Relaxed point defects in BeCdSi2P4 (I-4)

Each is one defect in a periodic cell, named by the atoms that it adds and removes. Nearby atoms may have rearranged, and its site needn't be the most stable one. Unless it was free, the lattice is the bulk crystal's, which may come from another functional.

One P vacancy (Be6Cd6P23Si12, charge -3), loosely relaxed in r2SCAN:
47
Lattice="2.6878 -8.0634 -5.2333 2.6878 8.0634 -5.2333 8.0634 -2.6878 5.2333" pbc="T T T"
Cd 5.498 -2.764 -7.79
P 3.912 -1.265 -6.486
P 6.864 1.244 -6.477
P 3.849 4.095 -6.49
P 7.055 -4.238 -6.443
P 9.312 -1.253 -6.431
Si 5.501 -5.39 -5.284
Be 2.728 -2.706 -5.267
Si 5.38 -0.028 -5.261
Be 2.765 -8.014 -5.218
Be 8.112 -2.67 -5.186
Si 10.696 0.057 -5.175
Be 8.064 2.691 -5.223
P 4.075 1.502 -4.221
P 6.719 -6.904 -4.086
P 4.23 -3.911 -4.089
P 9.602 -3.941 -4.105
P 6.583 3.946 -4.134
P 11.991 -1.441 -4.044
P 4.148 6.85 -4.046
P 6.709 -1.321 -3.93
P 9.359 1.413 -3.902
Si 5.505 2.519 -2.806
Cd 8.132 -5.368 -2.673
Cd 2.726 -5.344 -2.655
Cd 2.74 0.019 -2.713
Si 5.433 -8.068 -2.635
Si 10.711 -2.652 -2.626
Si 5.432 -2.645 -2.646
Cd 8.052 5.257 -2.57
Cd 6.939 0.705 -1.649
P 9.36 -1.341 -1.355
P 9.545 -6.836 -1.188
P 6.615 -3.957 -1.232
P 4.138 -1.45 -1.242
P 1.289 1.432 -1.208
P 9.674 3.987 -1.145
Si 2.641 -2.686 -0.107
Si 8.097 -2.685 -0.053
Be 10.643 -0.047 -0.095
Si 8.181 2.596 -0.118
Be 5.371 -0.237 0.029
P 9.329 -4.187 1.145
P 6.834 -1.322 1.272
P 9.4 1.185 1.259
Si 8.036 -5.363 2.577
Si 8.094 -0.029 2.622

One P vacancy (Be6Cd6P23Si12, charge +1), loosely relaxed in r2SCAN:
47
Lattice="2.6878 -8.0634 -5.2333 2.6878 8.0634 -5.2333 8.0634 -2.6878 5.2333" pbc="T T T"
Cd 5.453 -2.723 -7.776
Si 8.058 -0.023 -7.833
P 6.856 1.259 -6.453
P 3.874 4.096 -6.467
P 6.997 -4.23 -6.41
P 9.29 -1.26 -6.431
P 3.888 -1.24 -6.446
Si 5.413 -5.413 -5.273
Si 5.391 -0.004 -5.261
Si 5.319 5.332 -5.252
Be 2.714 -8.021 -5.216
Be 2.711 -2.692 -5.248
Be 8.105 -2.658 -5.191
Si 10.707 0.019 -5.205
P 4.197 -3.902 -4.087
P 9.542 -3.949 -4.105
P 11.996 -1.448 -4.057
P 4.143 1.474 -4.085
P 6.655 3.9 -4.079
P 6.634 -6.886 -4.029
P 9.43 1.464 -3.974
P 4.118 6.825 -4.036
P 6.687 -1.339 -3.924
Cd 2.721 -5.354 -2.656
Cd 8.106 -5.388 -2.655
Si 10.743 -2.664 -2.665
Cd 2.702 0.014 -2.67
Si 5.48 2.606 -2.697
Si 5.423 -2.689 -2.636
Cd 7.64 0.549 -2.266
P 9.415 -1.341 -1.31
P 9.522 -6.809 -1.172
P 6.616 -3.96 -1.234
P 4.098 -1.51 -1.243
P 1.235 1.421 -1.224
P 9.613 3.979 -1.238
Si 8.079 -2.694 -0.068
Be 10.712 -0.02 -0.055
Be 5.406 -5.373 -0.025
Si 8.232 2.695 -0.035
Be 5.108 -0.388 0.255
P 9.336 -4.154 1.152
P 6.847 -1.212 1.153
P 9.352 1.188 1.225
Si 8.083 -5.367 2.566
Cd 5.376 -2.688 2.599
Si 8.047 0.01 2.637

One P vacancy (Be6Cd6P23Si12, charge -1), loosely relaxed in r2SCAN:
47
Lattice="2.6878 -8.0634 -5.2333 2.6878 8.0634 -5.2333 8.0634 -2.6878 5.2333" pbc="T T T"
Si 8.072 -0.019 -7.823
Cd 5.492 -2.764 -7.74
P 3.884 -1.253 -6.485
P 3.863 4.119 -6.477
P 7.051 -4.278 -6.424
P 9.298 -1.262 -6.425
P 6.856 1.252 -6.44
Si 5.452 -5.39 -5.284
Be 2.715 -2.693 -5.265
Si 5.348 -0.021 -5.272
Si 5.327 5.339 -5.25
Be 2.742 -8.031 -5.214
Be 8.107 -2.687 -5.182
Si 10.708 0.023 -5.19
P 4.06 1.485 -4.196
P 4.197 -3.91 -4.081
P 9.584 -3.933 -4.111
P 6.6 3.885 -4.07
P 6.652 -6.881 -4.019
P 12.002 -1.437 -4.04
P 6.68 -1.341 -3.955
P 4.131 6.83 -4.013
P 9.427 1.473 -3.949
Cd 8.14 -5.355 -2.672
Si 5.439 -2.683 -2.653
Si 10.708 -2.641 -2.65
Cd 2.711 0.026 -2.689
Si 5.478 2.432 -2.738
Cd 2.719 -5.348 -2.635
Cd 8.066 5.321 -2.619
Cd 7.525 0.705 -2.213
P 4.114 -1.495 -1.25
P 9.362 -1.318 -1.344
P 9.526 -6.821 -1.18
P 6.617 -3.961 -1.229
P 1.258 1.431 -1.202
P 9.637 4.005 -1.175
Si 8.09 -2.679 -0.072
Be 10.666 -0.013 -0.068
Si 8.168 2.592 -0.104
Be 5.387 -5.36 0
Be 5.136 -0.378 0.248
P 9.333 -4.161 1.141
P 6.854 -1.224 1.179
P 9.41 1.214 1.277
Si 8.065 -5.319 2.59
Si 8.097 0.018 2.628

One P vacancy (Be6Cd6P23Si12, charge -2, atomic moments summing to 0.4 μB), loosely relaxed in r2SCAN:
47
Lattice="2.6878 -8.0634 -5.2333 2.6878 8.0634 -5.2333 8.0634 -2.6878 5.2333" pbc="T T T"
Cd 5.498 -2.749 -7.762
P 3.893 -1.25 -6.48
P 6.867 1.243 -6.462
P 3.861 4.104 -6.476
P 7.048 -4.255 -6.432
P 9.308 -1.258 -6.43
Si 5.473 -5.393 -5.285
Be 2.715 -2.696 -5.264
Si 5.367 -0.023 -5.26
Be 2.754 -8.023 -5.216
Be 8.114 -2.678 -5.185
Si 10.696 0.042 -5.177
Be 8.069 2.682 -5.217
P 4.062 1.489 -4.199
P 6.703 -6.892 -4.081
P 4.208 -3.914 -4.091
P 9.59 -3.937 -4.103
P 6.591 3.905 -4.094
P 11.996 -1.438 -4.043
P 4.151 6.842 -4.032
P 6.691 -1.342 -3.939
P 9.37 1.42 -3.896
Si 5.478 2.474 -2.758
Cd 8.127 -5.362 -2.672
Cd 2.717 0.009 -2.7
Si 5.426 -8.071 -2.625
Cd 2.723 -5.349 -2.641
Si 5.426 -2.675 -2.649
Si 10.705 -2.64 -2.639
Cd 8.063 5.292 -2.601
Cd 7.24 0.676 -1.92
P 9.359 -1.325 -1.339
P 9.53 -6.824 -1.183
P 6.611 -3.965 -1.225
P 4.135 -1.469 -1.248
P 1.269 1.43 -1.211
P 9.655 3.995 -1.159
Si 2.654 -2.706 -0.061
Si 8.089 -2.682 -0.06
Be 10.656 -0.022 -0.07
Si 8.176 2.598 -0.101
Be 5.323 -0.224 0.031
P 9.316 -4.181 1.146
P 6.834 -1.269 1.215
P 9.404 1.208 1.282
Si 8.043 -5.355 2.59
Si 8.086 -0.008 2.623

One Be vacancy (Be5Cd6P24Si12, charge -2), loosely relaxed in r2SCAN:
47
Lattice="2.6878 -8.0634 -5.2333 2.6878 8.0634 -5.2333 8.0634 -2.6878 5.2333" pbc="T T T"
Cd 5.396 -2.637 -7.926
Si 8.077 -0.063 -7.883
Cd 5.355 2.632 -7.913
P 6.871 -4.082 -6.465
P 3.886 -1.24 -6.455
P 6.865 1.224 -6.464
P 9.307 -1.25 -6.437
P 3.923 4.09 -6.445
Si 5.386 -5.353 -5.297
Si 5.37 0.001 -5.262
Be 2.683 -2.674 -5.221
Be 8.093 -2.678 -5.249
Si 10.753 -0.01 -5.197
Be 8.068 2.658 -5.241
Si 5.393 5.344 -5.204
P 6.619 -1.477 -4.054
P 11.961 -1.499 -4.082
P 4.181 6.842 -4.111
P 6.616 -6.836 -4.043
P 4.139 -3.904 -4.043
P 9.491 -3.909 -4.043
P 4.114 1.448 -4.033
P 9.493 1.472 -4.045
P 6.659 3.859 -4.037
Cd 8.067 -5.389 -2.624
Si 5.377 -2.688 -2.616
Si 10.734 -2.641 -2.638
Cd 2.641 0.016 -2.559
Cd 8.054 -0.001 -2.623
Si 5.376 2.677 -2.622
Si 10.701 2.674 -2.572
Cd 8.102 5.318 -2.571
P 9.537 -6.803 -1.183
P 6.59 -3.941 -1.196
P 4.167 -1.452 -1.192
P 9.505 -1.45 -1.177
P 6.556 1.412 -1.194
P 1.207 1.472 -1.146
P 9.562 3.911 -1.13
Si 8.04 -2.687 0.038
Be 5.361 -0.008 0.022
Be 10.745 0.003 0.004
Si 8.059 2.686 -0.047
P 9.285 -4.169 1.231
P 6.808 -1.208 1.235
P 9.293 1.225 1.184
Si 8.108 0.01 2.653

One Be vacancy (Be5Cd6P24Si12, charge -1, atomic moments summing to 0.5 μB), loosely relaxed in r2SCAN:
47
Lattice="2.6878 -8.0634 -5.2333 2.6878 8.0634 -5.2333 8.0634 -2.6878 5.2333" pbc="T T T"
Cd 5.38 -2.647 -7.895
P 6.886 -4.087 -6.457
P 3.876 -1.24 -6.451
P 6.861 1.226 -6.456
P 9.305 -1.257 -6.438
P 3.905 4.09 -6.441
Si 5.383 -5.349 -5.298
Si 5.365 -0.006 -5.261
Be 2.68 -2.67 -5.218
Be 8.091 -2.673 -5.247
Si 10.745 0.001 -5.205
P 6.629 -6.827 -4.052
P 6.623 -1.472 -4.056
P 11.942 -1.482 -4.059
P 9.467 1.467 -4.051
P 4.172 6.813 -4.091
P 4.134 -3.899 -4.045
P 9.491 -3.913 -4.049
P 4.115 1.45 -4.036
P 6.668 3.874 -4.031
Si 5.395 -8.101 -2.663
Cd 2.681 -5.426 -2.678
Cd 8.077 -5.388 -2.619
Si 5.387 -2.69 -2.629
Si 10.715 -2.644 -2.631
Cd 2.638 0.03 -2.563
Cd 8.048 -0.004 -2.617
Si 5.378 2.678 -2.634
Si 10.705 2.664 -2.611
Cd 8.121 5.326 -2.561
P 9.543 -6.806 -1.175
P 6.588 -3.946 -1.2
P 4.177 -1.444 -1.211
P 9.505 -1.434 -1.171
P 6.552 1.411 -1.191
P 1.193 1.452 -1.112
P 9.6 3.894 -1.111
Be 5.378 -5.398 -0.021
Si 2.721 -2.717 -0.014
Si 8.043 -2.689 0.018
Be 5.363 -0.013 0.019
Be 10.743 0 0.011
Si 8.057 2.676 -0.048
P 9.286 -4.157 1.225
P 6.813 -1.218 1.233
P 9.296 1.22 1.199
Si 8.1 -0.003 2.653

One Cd vacancy (Be6Cd5P24Si12, charge -2), loosely relaxed in r2SCAN:
47
Lattice="2.6878 -8.0634 -5.2333 2.6878 8.0634 -5.2333 8.0634 -2.6878 5.2333" pbc="T T T"
Be 5.359 0.067 -10.393
Cd 5.385 -2.675 -7.859
Si 8.032 0.037 -7.817
P 6.728 1.349 -6.569
P 4.027 4.017 -6.586
P 6.847 -4.124 -6.422
P 3.905 -1.262 -6.412
P 9.281 -1.229 -6.419
Si 5.418 0.034 -5.3
Be 2.757 2.714 -5.29
Be 8.012 2.656 -5.28
Si 5.33 5.342 -5.306
Si 5.34 -5.341 -5.187
Be 2.725 -2.738 -5.175
Be 8.073 -2.677 -5.232
Si 10.794 -0.031 -5.18
P 6.597 -1.485 -4.055
P 9.499 1.475 -4.051
P 4.145 6.849 -4.051
P 6.618 -6.849 -4.037
P 9.535 -3.887 -4.036
P 4.137 1.464 -4.046
P 6.61 3.911 -4.049
P 4.024 -4.052 -3.906
P 12.108 -1.327 -3.888
Si 5.329 -2.731 -2.659
Cd 8.076 -5.375 -2.628
Si 10.816 -2.654 -2.631
Cd 2.693 -0.008 -2.632
Cd 8.064 -0.024 -2.645
Si 10.78 2.65 -2.587
Si 5.371 2.694 -2.619
Cd 8.047 5.373 -2.612
P 9.546 -6.812 -1.2
P 6.579 -3.94 -1.216
P 4.17 -1.449 -1.207
P 9.551 -1.444 -1.207
P 1.231 1.436 -1.201
P 6.601 1.439 -1.208
P 9.558 3.951 -1.186
Si 8.064 -2.697 -0.021
Be 5.374 -0.002 0.001
Si 8.076 2.701 -0.01
P 9.298 -4.171 1.192
P 6.826 -1.222 1.196
P 9.329 1.214 1.175
Si 8.082 0.003 2.62

One Si vacancy (Be6Cd6P24Si11, charge -4), loosely relaxed in r2SCAN:
47
Lattice="2.6878 -8.0634 -5.2333 2.6878 8.0634 -5.2333 8.0634 -2.6878 5.2333" pbc="T T T"
Be 5.391 -0.002 -10.425
Cd 5.28 -2.571 -7.772
Cd 5.46 2.569 -7.749
P 6.824 -4.078 -6.434
P 9.283 -1.263 -6.425
P 3.93 4.136 -6.429
P 3.846 -1.194 -6.326
P 6.918 1.184 -6.33
Si 5.38 -5.352 -5.248
Be 7.995 -2.679 -5.167
Si 10.747 -0.055 -5.2
Be 2.692 2.721 -5.163
P 4.161 1.531 -4.163
P 6.66 -6.859 -4.101
P 9.464 -3.893 -4.08
P 6.53 -1.503 -4.132
P 4.108 -3.948 -4.017
P 11.984 -1.519 -3.976
P 9.514 1.435 -4.001
P 6.618 3.912 -4.043
P 4.171 6.87 -3.995
Si 5.485 -2.715 -2.678
Cd 7.953 -0.108 -2.705
Cd 2.805 0.073 -2.723
Si 5.234 2.711 -2.696
Si 5.407 -7.95 -2.556
Cd 8.063 -5.384 -2.631
Si 10.727 -2.797 -2.543
P 4.203 -1.457 -1.257
P 6.558 1.472 -1.29
P 9.514 -6.853 -1.184
P 6.61 -3.965 -1.154
P 9.526 -1.402 -1.207
P 1.231 1.413 -1.211
P 9.543 3.93 -1.192
Be 10.759 -5.368 -0.051
Be 5.395 0.014 -0.071
Be 5.398 -5.421 -0.03
Si 2.718 -2.653 -0.009
Si 8.091 -2.678 -0.02
Si 8 2.691 -0.031
P 9.317 -4.152 1.208
P 6.82 -1.21 1.182
P 9.28 1.262 1.191
Si 8.087 -5.383 2.625
Cd 5.372 -2.688 2.61
Si 8.073 0 2.619

One Si vacancy (Be6Cd6P24Si11, charge -3, atomic moments summing to 0.5 μB), loosely relaxed in r2SCAN:
47
Lattice="2.6878 -8.0634 -5.2333 2.6878 8.0634 -5.2333 8.0634 -2.6878 5.2333" pbc="T T T"
Be 5.389 0 -10.431
Cd 5.285 -2.555 -7.774
Cd 5.456 2.566 -7.743
P 6.816 -4.073 -6.451
P 9.285 -1.261 -6.437
P 3.929 4.132 -6.435
P 3.831 -1.195 -6.302
P 6.913 1.163 -6.323
Si 5.382 -5.359 -5.259
Be 8.025 -2.687 -5.205
Si 10.748 -0.053 -5.208
Be 2.685 2.731 -5.198
P 6.656 -6.854 -4.099
P 9.458 -3.898 -4.082
P 6.621 -1.516 -4.066
P 4.124 1.516 -4.141
P 6.618 3.906 -4.05
P 4.111 -3.953 -4.023
P 11.989 -1.514 -3.981
P 9.517 1.447 -4.016
P 4.163 6.874 -4.003
Si 5.448 -2.717 -2.662
Cd 7.994 -0.04 -2.661
Cd 2.78 0.051 -2.695
Si 5.246 2.712 -2.696
Si 5.403 -7.957 -2.571
Cd 8.069 -5.395 -2.633
Si 10.737 -2.799 -2.568
P 6.55 1.482 -1.272
P 9.516 -6.85 -1.182
P 6.613 -3.968 -1.175
P 4.196 -1.451 -1.239
P 9.541 -1.425 -1.209
P 1.224 1.417 -1.213
P 9.542 3.935 -1.194
Be 5.394 0.017 -0.057
Be 5.39 -5.421 -0.048
Be 10.738 -5.376 -0.041
Si 2.708 -2.66 -0.004
Si 8.082 -2.684 -0.022
Si 8.009 2.697 -0.031
P 9.309 -4.153 1.207
P 6.826 -1.21 1.177
P 9.285 1.27 1.197
Si 8.08 -5.38 2.624
Cd 5.376 -2.691 2.599
Si 8.069 0.004 2.618

One interstitial P atom (Be6Cd6P25Si12, charge +1), loosely relaxed in r2SCAN:
49
Lattice="2.6878 -8.0634 -5.2333 2.6878 8.0634 -5.2333 8.0634 -2.6878 5.2333" pbc="T T T"
Cd 5.455 -2.743 -7.798
Si 7.901 -0.008 -7.764
P 3.948 -1.268 -6.459
P 9.274 -1.21 -6.458
P 3.812 4.076 -6.451
P 6.928 -4.169 -6.356
P 6.763 1.271 -6.365
Be 2.762 -7.962 -5.261
Si 5.284 -5.263 -5.215
Be 8.119 -2.67 -5.233
Si 5.341 -0.003 -5.202
Be 2.688 2.66 -5.224
Si 5.231 5.304 -5.233
P 9.582 -3.882 -4.081
P 12.034 -1.44 -4.094
P 9.543 1.511 -4.115
P 6.597 3.925 -4.055
P 4.059 -3.823 -4.03
P 6.603 -1.487 -4.039
P 4.126 1.465 -3.994
P 4.064 6.851 -4.045
P 6.304 -6.726 -3.901
Cd 8.253 -0.15 -2.802
Cd 8.103 -5.403 -2.734
Si 10.841 -2.689 -2.659
Cd 2.608 0.034 -2.655
Cd 2.673 -5.355 -2.626
Si 5.368 -2.684 -2.611
Si 5.408 2.686 -2.611
P 7.072 1.615 -1.452
P 9.563 -6.789 -1.259
P 6.592 -3.967 -1.251
P 3.938 -1.578 -1.263
P 9.673 4.149 -1.326
P 9.619 -1.48 -1.231
P 1.254 1.525 -1.21
Si 8.103 -8.025 -0.057
Be 10.766 -5.355 -0.056
Si 8.16 -2.794 -0.132
Si 8.308 2.889 -0.069
Be 5.361 -5.362 -0.017
Be 4.46 -0.037 -0.023
P 6.337 0.619 0.316
P 9.362 -4.195 1.137
P 7.068 -1.269 1.133
P 9.407 1.269 1.138
Cd 5.347 -2.569 2.493
Si 8.088 -5.353 2.575
Si 8.161 0.08 2.582

One interstitial P atom (Be6Cd6P25Si12, charge +3), loosely relaxed in r2SCAN:
49
Lattice="2.6878 -8.0634 -5.2333 2.6878 8.0634 -5.2333 8.0634 -2.6878 5.2333" pbc="T T T"
Cd 5.308 -2.708 -7.836
P 6.872 1.275 -6.459
P 3.827 4.025 -6.486
P 6.846 -4.045 -6.409
P 3.921 -1.215 -6.404
P 9.158 -1.131 -6.34
Si 5.131 5.374 -5.312
Be 2.684 -7.998 -5.182
Si 5.341 -5.289 -5.247
Be 8.035 -2.67 -5.167
Be 2.717 -2.625 -5.207
Si 5.426 0.024 -5.249
Si 10.729 0.066 -5.188
Be 2.675 2.653 -5.185
P 6.62 4.017 -4.165
P 6.572 -6.759 -4.073
P 4.108 -3.859 -4.029
P 9.54 -3.889 -4.027
P 6.643 -1.43 -4.001
P 11.966 -1.439 -4.044
P 9.462 1.523 -4.032
P 4.254 1.57 -4.044
P 4.038 6.865 -4.026
Si 5.365 -8.043 -2.677
Cd 2.714 -5.392 -2.652
Cd 8.108 -5.395 -2.659
Si 5.45 -2.727 -2.642
Si 10.778 -2.671 -2.596
Cd 8.093 0.009 -2.594
Cd 2.75 0.153 -2.629
Si 5.419 2.819 -2.562
Cd 7.938 5.187 -1.848
P 6.654 -3.969 -1.224
P 9.564 -1.417 -1.186
P 1.21 1.435 -1.162
P 6.675 1.548 -1.238
P 9.515 -6.766 -1.14
P 4.201 -1.541 -1.125
P 9.696 3.819 -1.076
Be 5.415 -5.358 -0.058
Si 8.132 -2.738 -0.062
Be 5.393 0.358 -0.037
Si 8.11 2.663 0.09
P 4.745 -1.794 1.02
P 6.829 -1.159 1.05
P 9.251 1.104 1.248
P 9.377 -4.128 1.253
Si 8.083 -5.396 2.579
Si 7.991 -0.005 2.736

One interstitial P atom (Be6Cd6P25Si12, charge -1), loosely relaxed in r2SCAN:
49
Lattice="2.6878 -8.0634 -5.2333 2.6878 8.0634 -5.2333 8.0634 -2.6878 5.2333" pbc="T T T"
Si 8.05 -0.016 -7.799
Cd 5.364 2.71 -7.826
Cd 5.48 -2.736 -7.744
P 3.788 4.099 -6.469
P 6.981 -4.192 -6.376
P 3.901 -1.264 -6.442
P 9.304 -1.251 -6.415
P 6.819 1.235 -6.423
Si 5.263 5.311 -5.275
Be 2.827 -7.931 -5.163
Si 5.427 -5.35 -5.216
Be 2.694 -2.684 -5.222
Be 8.114 -2.702 -5.246
Si 5.317 0.01 -5.243
Be 8.008 2.707 -5.243
P 4.024 1.516 -4.16
P 6.557 -1.55 -4.137
P 9.49 1.492 -4.085
P 6.509 3.872 -4.077
P 6.603 -6.861 -3.965
P 4.126 -3.91 -4.022
P 9.535 -3.86 -3.964
P 11.993 -1.441 -4.018
P 4.122 6.842 -4.005
Cd 8.107 -0.161 -2.79
Cd 2.691 0.015 -2.668
Cd 8.076 -5.366 -2.602
Si 5.349 -2.669 -2.598
Si 10.752 -2.645 -2.564
Si 5.339 2.532 -2.608
Si 10.692 2.733 -2.594
Cd 8.008 5.264 -2.607
P 7.481 2.192 -1.613
P 5.923 0.716 -1.489
P 9.567 -6.805 -1.202
P 6.563 -3.935 -1.197
P 4.036 -1.503 -1.183
P 9.479 -1.43 -1.181
P 1.287 1.485 -1.187
P 9.736 4.15 -1.118
Si 8.088 -8.032 -0.018
Si 8.027 -2.698 0.014
Be 10.661 0.016 -0.049
Be 5.163 -0.212 0.187
Si 8.357 2.929 0.187
P 9.285 -4.175 1.185
P 6.812 -1.257 1.264
P 9.384 1.227 1.271
Si 8.088 0.01 2.638

One interstitial P atom (Be6Cd6P25Si12, charge -3), loosely relaxed in r2SCAN:
49
Lattice="2.6878 -8.0634 -5.2333 2.6878 8.0634 -5.2333 8.0634 -2.6878 5.2333" pbc="T T T"
Be 5.385 0.024 -10.365
Si 8.003 0.033 -7.718
Cd 5.411 2.687 -7.739
Cd 5.438 -2.639 -7.586
P 3.877 4.218 -6.455
P 6.968 -4.218 -6.414
P 9.303 -1.241 -6.378
P 3.92 -1.148 -6.282
P 6.815 1.231 -6.275
Si 5.446 -5.357 -5.156
Be 8.22 -2.849 -5.223
Be 2.739 -2.655 -5.174
Be 8.026 2.719 -5.195
Si 5.334 0.082 -4.858
P 3.722 1.722 -4.361
P 6.721 -1.758 -4.215
P 9.554 1.549 -4.052
P 6.533 3.963 -4.098
P 4.148 -3.893 -3.955
P 12.004 -1.431 -3.951
P 6.611 -6.869 -3.89
P 9.588 -3.882 -3.903
P 4.104 6.856 -3.944
Cd 8.186 -0.19 -2.964
Si 5.045 2.741 -2.972
Cd 2.757 0.142 -2.654
Si 5.464 -2.633 -2.601
Cd 8.068 -5.333 -2.539
Si 10.771 -2.624 -2.464
Cd 7.996 5.275 -2.543
P 6.054 0.911 -2.403
P 9.591 -6.796 -1.158
P 9.414 -1.355 -1.22
P 4.211 -1.318 -1.192
P 6.571 -3.911 -1.116
P 1.253 1.439 -1.094
P 9.542 3.943 -1.107
P 6.353 1.724 -0.422
Be 10.497 0.228 -0.164
Si 8.1 -8.036 0.03
Si 8.064 -2.658 0.034
Si 2.671 -2.587 -0.028
Be 5.436 -0.089 0.252
Si 8.183 2.687 0.258
P 9.357 -4.106 1.208
P 6.863 -1.307 1.357
P 9.434 1.264 1.366
Si 8.078 -5.273 2.63
Si 8.138 0.001 2.697

One interstitial P atom (Be6Cd6P25Si12, charge +2, atomic moments summing to 0.5 μB), loosely relaxed in r2SCAN:
49
Lattice="2.6878 -8.0634 -5.2333 2.6878 8.0634 -5.2333 8.0634 -2.6878 5.2333" pbc="T T T"
Cd 5.351 -2.68 -7.882
Si 8.034 0.004 -7.826
Cd 5.383 2.667 -7.828
P 6.832 -4.061 -6.418
P 3.905 -1.252 -6.438
P 9.261 -1.219 -6.398
P 6.826 1.229 -6.394
P 3.829 4.029 -6.401
Si 5.234 -5.164 -5.253
Be 2.724 -8.013 -5.209
Be 2.696 -2.651 -5.248
Be 8.053 -2.661 -5.214
Si 5.352 -0.013 -5.213
Si 10.743 0.004 -5.205
Be 8.056 2.629 -5.202
Si 5.273 5.259 -5.204
P 4.138 6.848 -4.054
P 9.524 -3.862 -4.044
P 4.016 -3.799 -3.997
P 6.628 -1.469 -4.017
P 12.012 -1.46 -4.042
P 4.101 1.438 -3.994
P 9.477 1.443 -3.994
P 6.588 3.846 -4.04
P 6.339 -6.528 -3.94
Cd 8.125 -5.354 -2.629
Si 5.454 -2.753 -2.634
Si 10.787 -2.673 -2.618
Cd 8.04 -0.045 -2.553
Si 10.765 2.635 -2.61
Si 5.318 2.715 -2.609
Cd 2.722 0.01 -2.518
Cd 7.93 5.215 -2.447
P 9.514 -6.817 -1.19
P 6.608 -4.021 -1.165
P 4.151 -1.633 -1.157
P 9.551 -1.474 -1.189
P 1.227 1.476 -1.172
P 6.663 1.577 -1.23
P 9.644 3.945 -1.164
Si 8.221 -2.893 -0.067
Si 8.115 2.762 0.019
Be 10.711 -0.062 0.053
Be 5.264 0.99 0.178
P 5.137 -1.008 0.691
P 9.266 1.186 1.188
P 9.42 -4.244 1.265
P 7.079 -1.609 1.345
Si 8.06 0.01 2.664

One interstitial P atom (Be6Cd6P25Si12, charge -2, atomic moments summing to 0.3 μB), loosely relaxed in r2SCAN:
49
Lattice="2.6878 -8.0634 -5.2333 2.6878 8.0634 -5.2333 8.0634 -2.6878 5.2333" pbc="T T T"
Si 8.043 -0.017 -7.802
Cd 5.359 2.701 -7.826
Cd 5.469 -2.74 -7.733
P 3.776 4.102 -6.482
P 6.985 -4.195 -6.378
P 3.904 -1.247 -6.442
P 9.293 -1.249 -6.415
P 6.812 1.225 -6.425
Si 5.263 5.296 -5.278
Be 2.832 -7.939 -5.158
Si 5.434 -5.352 -5.214
Be 2.712 -2.684 -5.231
Be 8.102 -2.701 -5.237
Si 5.308 0.025 -5.202
Be 8.01 2.695 -5.245
P 6.578 -1.563 -4.151
P 3.987 1.549 -4.164
P 9.485 1.494 -4.089
P 6.519 3.861 -4.088
P 6.613 -6.874 -3.97
P 4.13 -3.913 -4.023
P 9.489 -3.828 -3.97
P 11.992 -1.454 -4.027
P 4.123 6.828 -4.009
Cd 8.098 -0.153 -2.784
Cd 2.695 0.018 -2.667
Cd 8.073 -5.368 -2.602
Si 5.372 -2.676 -2.609
Si 10.741 -2.65 -2.57
Si 5.332 2.537 -2.617
Si 10.684 2.746 -2.606
Cd 8.004 5.252 -2.591
P 7.493 2.228 -1.579
P 5.943 0.737 -1.495
P 9.572 -6.812 -1.204
P 6.564 -3.946 -1.19
P 4.043 -1.516 -1.192
P 9.475 -1.424 -1.186
P 1.287 1.481 -1.177
P 9.751 4.147 -1.123
Be 10.644 0.03 -0.054
Si 8.081 -8.037 -0.015
Si 8.029 -2.698 0.011
Be 5.173 -0.22 0.171
Si 8.373 2.963 0.238
P 9.299 -4.177 1.173
P 6.806 -1.264 1.267
P 9.396 1.204 1.27
Si 8.099 0.002 2.635

One interstitial Cd atom (Be6Cd7P24Si12, charge +2), loosely relaxed in r2SCAN:
49
Lattice="2.6878 -8.0634 -5.2333 2.6878 8.0634 -5.2333 8.0634 -2.6878 5.2333" pbc="T T T"
Cd 5.385 -2.712 -7.866
Si 8.003 -0.073 -7.82
P 3.943 -1.26 -6.454
P 3.922 4.138 -6.48
P 6.864 -4.12 -6.425
P 9.282 -1.279 -6.433
P 6.851 1.258 -6.435
Si 5.353 -5.302 -5.255
Be 2.714 -2.631 -5.27
Be 2.736 2.7 -5.284
Be 8.063 -2.7 -5.239
Si 10.763 -0.06 -5.218
Si 5.378 0.012 -5.249
Be 7.987 2.707 -5.167
P 6.49 -6.898 -4.063
P 4.09 -3.874 -4.054
P 9.602 -3.875 -4.13
P 6.624 -1.471 -4.076
P 4.132 1.488 -4.075
P 9.53 1.475 -4.073
P 4.097 6.832 -4.06
P 12.026 -1.501 -4.042
P 6.587 3.937 -4.035
Cd 8.956 -6.262 -3.848
Si 5.318 -2.608 -2.672
Cd 8.103 -0.052 -2.687
Cd 2.648 0.061 -2.691
Cd 2.699 -5.384 -2.636
Si 10.791 -2.707 -2.61
Si 5.35 2.709 -2.641
Cd 7.338 -5.683 -1.864
P 4.092 -1.375 -1.267
P 6.684 1.486 -1.301
P 9.67 4.035 -1.329
P 9.563 -6.83 -1.193
P 9.58 -1.417 -1.238
P 1.243 1.466 -1.196
P 6.395 -3.696 -1.046
Si 8.241 2.806 -0.17
Be 5.368 -0.078 -0.101
Si 2.674 -2.665 -0.037
Si 8.114 -2.635 -0.04
Be 0.043 0.034 -0.014
P 9.336 -4.135 1.115
P 9.36 1.236 1.119
P 6.853 -1.196 1.19
Si 8.136 -5.36 2.544
Cd 5.368 -2.666 2.569
Si 8.144 0.001 2.592
